Relaxed structures: Fm-3m Pt(111) on I4/mcm Mo5Si3(110)

5 cells of Pt(111) on 1 of Mo5Si3(110), with [1-21] along [001]; the film is strained by +1.5% and −2.1% in the plane and +0.5% along its normal. The learned potential PET-MAD placed the film on the substrate, for up to three pairs of terminations. DFT then relaxed up to 6 Å on each side of the interface, with the rest of the substrate held and the rest of the film rigid, and the same atoms of each slab alone.

The interface (Mo20Pt30Si12), relaxed in r2SCAN+rVV10:
62
Lattice="4.892 0 0 2.446 6.8119 0 0 0 40.32" pbc="T T F"
Si 1.218 0.002 7.238
Si 3.665 0.004 7.23
Mo 2.448 2.065 8.266
Si 4.893 3.407 8.252
Mo 2.444 4.755 8.265
Mo 4.889 1.036 9.242
Mo 4.893 5.777 9.244
Si 2.442 1.108 10.625
Mo 3.669 3.405 10.639
Mo 6.11 3.407 10.639
Si 2.448 5.706 10.626
Mo 4.892 1.003 11.991
Mo 4.893 5.81 11.99
Si 4.892 3.406 12.898
Mo 2.446 2.048 13.023
Mo 2.446 4.764 13.023
Si 1.223 0 14.026
Si 3.669 0 14.026
Mo 4.89 2.04 15.035
Mo 4.886 4.771 15.037
Si 2.429 3.406 15.127
Mo 2.438 1.02 16.08
Mo 2.44 5.793 16.079
Si 4.887 1.078 17.385
Mo 1.24 3.408 17.404
Mo 3.656 3.406 17.394
Si 4.891 5.738 17.385
Mo 2.421 0.964 18.914
Mo 2.429 5.849 18.904
Mo 4.87 2.073 19.617
Mo 4.868 4.74 19.613
Si 2.462 3.409 19.801
Pt 3.937 6.194 21.54
Pt 3.938 0.639 21.555
Pt 1.621 2.039 21.662
Pt 6.51 4.795 21.656
Pt 4.1 3.416 21.777
Pt 0.71 0.687 23.945
Pt 5.599 6.133 23.947
Pt 3.201 2.03 24.005
Pt 5.675 3.411 24.031
Pt 3.197 4.793 24.002
Pt 2.329 0.684 26.252
Pt 4.81 2.049 26.281
Pt 2.384 3.415 26.274
Pt 4.81 4.78 26.279
Pt 2.33 6.145 26.251
Pt 3.985 0.695 28.522
Pt 1.539 2.058 28.522
Pt 3.985 3.42 28.522
Pt 6.431 4.782 28.522
Pt 3.985 6.145 28.522
Pt 0.717 0.694 30.781
Pt 3.163 2.057 30.781
Pt 5.609 3.419 30.781
Pt 3.163 4.782 30.781
Pt 5.609 6.144 30.781
Pt 2.343 0.697 33.08
Pt 4.789 2.059 33.08
Pt 2.343 3.422 33.08
Pt 4.789 4.784 33.08
Pt 2.343 6.146 33.08

The strained slab of Fm-3m Pt(111) alone (Pt30), relaxed in r2SCAN+rVV10:
30
Lattice="4.892 0 0 2.446 6.8119 0 0 0 25.6" pbc="T T F"
Pt 4.04 0.7 7.148
Pt 1.593 2.063 7.148
Pt 4.039 3.425 7.148
Pt 6.485 4.787 7.148
Pt 4.039 6.15 7.148
Pt 0.739 0.692 9.435
Pt 3.185 2.055 9.435
Pt 5.63 3.417 9.435
Pt 3.184 4.779 9.435
Pt 5.63 6.142 9.435
Pt 2.354 0.686 11.686
Pt 4.8 2.048 11.686
Pt 2.354 3.41 11.686
Pt 4.8 4.773 11.686
Pt 2.354 6.135 11.686
Pt 3.969 0.677 13.929
Pt 1.524 2.039 13.929
Pt 3.97 3.402 13.929
Pt 6.415 4.764 13.929
Pt 3.97 6.127 13.929
Pt 0.701 0.676 16.188
Pt 3.147 2.039 16.188
Pt 5.593 3.401 16.188
Pt 3.147 4.763 16.188
Pt 5.593 6.126 16.188
Pt 2.327 0.679 18.487
Pt 4.773 2.041 18.487
Pt 2.327 3.403 18.487
Pt 4.773 4.766 18.487
Pt 2.327 6.128 18.487

The interface (Mo20Pt30Si12), relaxed in r2SCAN+rVV10:
62
Lattice="4.892 0 0 2.446 6.8119 0 0 0 40.32" pbc="T T F"
Si 3.665 0 7.074
Mo 2.473 2.051 8.023
Si 4.901 3.402 7.961
Mo 2.422 4.764 8.026
Mo 4.992 1.019 8.938
Mo 4.795 5.789 8.943
Si 2.474 1.111 10.335
Mo 3.679 3.398 10.325
Mo 6.105 3.414 10.33
Si 2.417 5.704 10.335
Mo 4.891 1.002 11.675
Mo 4.893 5.812 11.676
Si 4.892 3.406 12.592
Mo 2.446 2.048 12.717
Mo 2.446 4.764 12.717
Si 1.223 0 13.719
Si 3.669 0 13.719
Mo 4.892 2.048 14.722
Mo 4.892 4.764 14.722
Si 2.446 3.405 14.843
Mo 2.449 1.015 15.763
Mo 2.447 5.792 15.766
Si 4.91 1.123 17.116
Mo 1.228 3.4 17.124
Mo 3.671 3.402 17.124
Si 4.88 5.679 17.118
Mo 2.48 0.974 18.433
Mo 2.416 5.827 18.436
Si 2.454 3.398 19.407
Mo 4.848 2.055 19.5
Mo 4.944 4.735 19.498
Si 3.684 6.8 20.375
Pt 2.423 1.965 21.267
Pt 2.486 4.815 21.278
Pt 4.872 3.383 21.795
Pt 4.754 0.747 22.018
Pt 5.036 6.013 22.024
Pt 1.606 3.524 23.995
Pt 1.647 0.815 24.121
Pt 4.023 2.179 24.162
Pt 4.016 4.854 24.166
Pt 6.544 6.222 24.244
Pt 3.213 0.805 26.44
Pt 5.651 2.166 26.399
Pt 3.175 3.526 26.399
Pt 5.655 4.87 26.431
Pt 3.239 6.254 26.455
Pt 4.832 0.799 28.683
Pt 2.386 2.162 28.683
Pt 4.832 3.524 28.683
Pt 2.386 4.887 28.683
Pt 4.832 6.249 28.683
Pt 1.563 0.799 30.942
Pt 4.009 2.161 30.942
Pt 1.563 3.523 30.942
Pt 4.009 4.886 30.942
Pt 6.455 6.248 30.942
Pt 3.19 0.801 33.241
Pt 5.636 2.163 33.241
Pt 3.19 3.526 33.241
Pt 5.636 4.888 33.241
Pt 3.19 6.251 33.241

The interface (Mo20Pt30Si12), relaxed in r2SCAN+rVV10:
62
Lattice="4.892 0 0 2.446 6.8119 0 0 0 40.32" pbc="T T F"
Si 4.895 3.407 7.373
Mo 2.447 2.183 7.579
Mo 2.45 4.646 7.58
Mo 4.895 1.058 8.438
Mo 4.895 5.76 8.438
Si 2.443 1.102 9.79
Mo 3.682 3.406 9.786
Mo 6.102 3.409 9.785
Si 2.446 5.714 9.791
Mo 4.893 1.009 11.124
Mo 4.894 5.806 11.123
Si 4.891 3.407 12.076
Mo 2.447 2.051 12.166
Mo 2.448 4.763 12.167
Si 1.223 0 13.173
Si 3.669 0 13.173
Mo 4.892 2.048 14.175
Mo 4.892 4.764 14.175
Si 2.446 3.406 14.3
Mo 2.446 1.008 15.201
Mo 2.445 5.803 15.202
Si 4.894 1.119 16.576
Mo 3.668 3.404 16.591
Mo 6.11 3.406 16.582
Si 4.891 5.691 16.576
Mo 2.446 1.006 17.911
Mo 2.447 5.803 17.912
Si 2.437 3.404 18.865
Mo 4.89 2.102 18.999
Mo 4.888 4.706 19.001
Si 1.222 0.009 19.898
Si 6.115 6.8 19.899
Pt 2.462 2.003 20.755
Pt 2.458 4.804 20.755
Pt 4.893 3.401 21.405
Pt 4.874 0.786 21.749
Pt 4.871 6.016 21.746
Pt 1.575 3.398 23.682
Pt 1.63 0.692 23.912
Pt 4.001 2.073 23.879
Pt 4 4.724 23.876
Pt 6.523 6.104 23.908
Pt 0.74 2.054 26.124
Pt 3.143 3.404 26.127
Pt 5.627 4.756 26.126
Pt 3.21 0.684 26.168
Pt 3.207 6.125 26.167
Pt 4.806 0.686 28.4
Pt 2.36 2.048 28.4
Pt 4.806 3.41 28.4
Pt 2.36 4.773 28.4
Pt 4.806 6.135 28.4
Pt 1.537 0.685 30.659
Pt 3.983 2.047 30.659
Pt 1.537 3.409 30.659
Pt 3.983 4.772 30.659
Pt 6.429 6.134 30.659
Pt 3.163 0.687 32.958
Pt 5.609 2.05 32.958
Pt 3.164 3.412 32.958
Pt 5.609 4.774 32.958
Pt 3.163 6.137 32.958
